Relaxed structures from a DFT study of these cases:
- Mn in place of one Ir atom in the top plane of the stepped Ir(211) surface
- Mn in place of one Ir atom 0.7 Å below the stepped Ir(211) surface
- Mn in place of one Ir atom 2.2 Å below the stepped Ir(211) surface
- Mn in place of one Ir atom 4.6 Å below the stepped Ir(211) surface

They can include metastable forms, forms that only their symmetry keeps from distorting, and reference structures, such as a clean host or a free molecule. Many lattices were held, and may come from another functional. Learned potentials proposed many of the starting structures, and made any amorphous part.

A slab (55 Ir and 1 Mn atoms, net moment 3.4 μB), relaxed in rev-vdW-DF2 with the first 16 atoms held:
56
Lattice="8.6346 0 0 -1.7269 8.4602 0 0 0 23.7" pbc="T T F"
Ir 4.317 1.762 5.5
Ir 6.044 3.878 5.5
Ir -0.864 5.993 5.5
Ir 0.864 8.108 5.5
Ir 6.908 1.41 6.288
Ir 0 3.525 6.288
Ir 1.727 5.64 6.288
Ir 3.454 7.755 6.288
Ir 0.864 1.058 7.076
Ir 2.59 3.173 7.076
Ir 4.317 5.288 7.076
Ir 6.044 7.403 7.076
Ir 3.454 0.705 7.865
Ir 5.181 2.82 7.865
Ir 6.908 4.935 7.865
Ir 0 7.05 7.865
Ir 6.061 0.334 8.624
Ir 7.79 2.451 8.627
Ir 0.884 4.568 8.627
Ir 2.612 6.685 8.624
Ir 1.738 2.106 9.433
Ir 3.466 4.22 9.431
Ir 5.19 6.338 9.435
Ir -1.715 8.45 9.431
Ir 4.327 1.755 10.204
Ir 6.05 3.87 10.199
Ir -0.855 5.988 10.199
Ir 0.873 8.1 10.204
Ir 6.918 1.407 10.968
Ir 0.005 3.521 10.989
Ir 1.731 5.63 10.968
Ir 3.46 7.75 10.985
Ir 0.866 1.055 11.793
Ir 2.593 3.17 11.794
Ir 4.319 5.288 11.791
Ir 6.044 7.401 11.791
Ir 5.175 2.823 12.538
Ir 6.91 4.933 12.53
Ir -0.004 7.056 12.539
Ir 3.457 0.703 12.554
Ir 7.782 2.446 13.316
Ir 0.887 4.576 13.316
Ir 6.062 0.32 13.354
Ir 2.626 6.687 13.354
Ir 1.743 2.101 14.213
Ir 3.461 4.235 14.19
Ir 5.197 6.332 14.176
Ir 6.903 8.452 14.191
Ir 4.313 1.763 14.852
Ir 6.033 3.88 14.853
Ir -0.868 6.004 14.853
Ir 0.863 8.112 14.851
Ir 6.87 1.501 15.567
Ir -0.065 3.578 15.568
Ir 1.63 5.659 15.567
Mn 3.443 7.765 15.611

A slab (55 Ir and 1 Mn atoms, net moment 3.2 μB), relaxed in rev-vdW-DF2 with the first 16 atoms held:
56
Lattice="8.6346 0 0 -1.7269 8.4602 0 0 0 23.7" pbc="T T F"
Ir 4.317 1.762 5.5
Ir 6.044 3.878 5.5
Ir -0.864 5.993 5.5
Ir 0.864 8.108 5.5
Ir 6.908 1.41 6.288
Ir 0 3.525 6.288
Ir 1.727 5.64 6.288
Ir 3.454 7.755 6.288
Ir 0.864 1.058 7.076
Ir 2.59 3.173 7.076
Ir 4.317 5.288 7.076
Ir 6.044 7.403 7.076
Ir 3.454 0.705 7.865
Ir 5.181 2.82 7.865
Ir 6.908 4.935 7.865
Ir 0 7.05 7.865
Ir 6.061 0.339 8.625
Ir 7.793 2.45 8.622
Ir 0.885 4.565 8.628
Ir 2.612 6.68 8.622
Ir 1.741 2.104 9.433
Ir 3.468 4.219 9.433
Ir 5.19 6.337 9.428
Ir -1.718 8.453 9.428
Ir 4.325 1.756 10.21
Ir 6.057 3.876 10.192
Ir -0.862 5.991 10.208
Ir 0.868 8.096 10.192
Ir 6.913 1.403 10.979
Ir 0.004 3.522 10.982
Ir 1.731 5.636 10.982
Ir 3.461 7.751 10.979
Ir 0.867 1.053 11.79
Ir 2.598 3.167 11.796
Ir 4.322 5.285 11.79
Ir 6.053 7.395 11.784
Ir 6.897 4.937 12.537
Ir -0.004 7.06 12.537
Ir 3.463 0.716 12.564
Ir 5.172 2.809 12.564
Ir 6.061 0.338 13.317
Ir 7.786 2.443 13.332
Ir 0.885 4.565 13.331
Ir 2.616 6.688 13.332
Ir 1.738 2.107 14.167
Ir 3.464 4.222 14.167
Ir 5.198 6.333 14.188
Ir -1.712 8.446 14.188
Mn 4.292 1.783 14.932
Ir 6.063 3.879 14.857
Ir -0.861 5.99 14.866
Ir 0.864 8.089 14.856
Ir 6.788 1.459 15.565
Ir -0.054 3.572 15.579
Ir 1.67 5.684 15.579
Ir 3.381 7.863 15.566

A slab (55 Ir and 1 Mn atoms, net moment 2.6 μB), relaxed in rev-vdW-DF2 with the first 16 atoms held:
56
Lattice="8.6346 0 0 -1.7269 8.4602 0 0 0 23.7" pbc="T T F"
Ir 4.317 1.762 5.5
Ir 6.044 3.878 5.5
Ir -0.864 5.993 5.5
Ir 0.864 8.108 5.5
Ir 6.908 1.41 6.288
Ir 0 3.525 6.288
Ir 1.727 5.64 6.288
Ir 3.454 7.755 6.288
Ir 0.864 1.058 7.076
Ir 2.59 3.173 7.076
Ir 4.317 5.288 7.076
Ir 6.044 7.403 7.076
Ir 3.454 0.705 7.865
Ir 5.181 2.82 7.865
Ir 6.908 4.935 7.865
Ir 0 7.05 7.865
Ir 6.066 0.335 8.626
Ir 7.79 2.449 8.62
Ir 0.881 4.568 8.624
Ir 2.612 6.683 8.62
Ir 1.739 2.104 9.434
Ir 3.467 4.22 9.434
Ir 5.193 6.339 9.435
Ir -1.718 8.449 9.435
Ir 4.333 1.75 10.207
Ir 6.054 3.87 10.204
Ir -0.852 5.983 10.202
Ir 0.873 8.099 10.204
Ir 6.916 1.399 10.997
Ir 0.011 3.517 10.977
Ir 1.737 5.632 10.977
Ir 3.467 7.749 10.997
Ir 0.859 1.051 11.789
Ir 2.599 3.166 11.793
Ir 4.323 5.294 11.789
Ir 6.036 7.41 11.813
Ir 3.468 0.702 12.542
Ir 5.187 2.808 12.542
Ir 6.903 4.94 12.535
Ir -0.006 7.054 12.535
Mn 6.057 0.342 13.321
Ir 7.791 2.439 13.319
Ir 0.89 4.561 13.323
Ir 2.622 6.684 13.319
Ir 1.746 2.096 14.199
Ir 3.477 4.217 14.199
Ir 5.193 6.337 14.185
Ir -1.717 8.45 14.186
Ir 4.336 1.748 14.839
Ir -0.86 5.99 14.848
Ir 6.052 3.862 14.852
Ir 0.881 8.104 14.852
Ir 6.846 1.422 15.515
Ir 3.43 7.814 15.515
Ir -0.052 3.565 15.561
Ir 1.677 5.684 15.561

A slab (55 Ir and 1 Mn atoms, net moment 1.4 μB), relaxed in rev-vdW-DF2 with the first 16 atoms held:
56
Lattice="8.6346 0 0 -1.7269 8.4602 0 0 0 23.7" pbc="T T F"
Ir 4.317 1.762 5.5
Ir 6.044 3.878 5.5
Ir -0.864 5.993 5.5
Ir 0.864 8.108 5.5
Ir 6.908 1.41 6.288
Ir 0 3.525 6.288
Ir 1.727 5.64 6.288
Ir 3.454 7.755 6.288
Ir 0.864 1.058 7.076
Ir 2.59 3.173 7.076
Ir 4.317 5.288 7.076
Ir 6.044 7.403 7.076
Ir 3.454 0.705 7.865
Ir 5.181 2.82 7.865
Ir 6.908 4.935 7.865
Ir 0 7.05 7.865
Ir 6.061 0.334 8.618
Ir 7.792 2.454 8.618
Ir 0.894 4.577 8.649
Ir 2.602 6.669 8.649
Ir 1.737 2.111 9.429
Ir 3.45 4.233 9.442
Ir 5.187 6.336 9.429
Ir -1.715 8.45 9.433
Ir 4.323 1.757 10.197
Ir 6.051 3.873 10.197
Ir -0.833 5.981 10.204
Ir 0.881 8.08 10.205
Ir 6.914 1.405 10.974
Ir 0.014 3.528 10.972
Mn 1.732 5.636 10.972
Ir 3.454 7.741 10.972
Ir 0.869 1.052 11.788
Ir 2.585 3.19 11.775
Ir 4.299 5.289 11.776
Ir 6.05 7.398 11.788
Ir 3.446 0.705 12.531
Ir 5.172 2.827 12.527
Ir 6.906 4.942 12.53
Ir 0.012 7.04 12.516
Ir 6.067 0.331 13.316
Ir 7.797 2.449 13.316
Ir 0.893 4.579 13.285
Ir 2.6 6.67 13.285
Ir 1.741 2.106 14.186
Ir 3.46 4.226 14.18
Ir 5.193 6.334 14.186
Ir -1.714 8.449 14.194
Ir 4.318 1.763 14.843
Ir 6.045 3.878 14.843
Ir -0.859 5.994 14.849
Ir 0.863 8.103 14.849
Ir 6.849 1.458 15.562
Ir -0.06 3.572 15.554
Ir 1.668 5.688 15.552
Ir 3.396 7.806 15.554
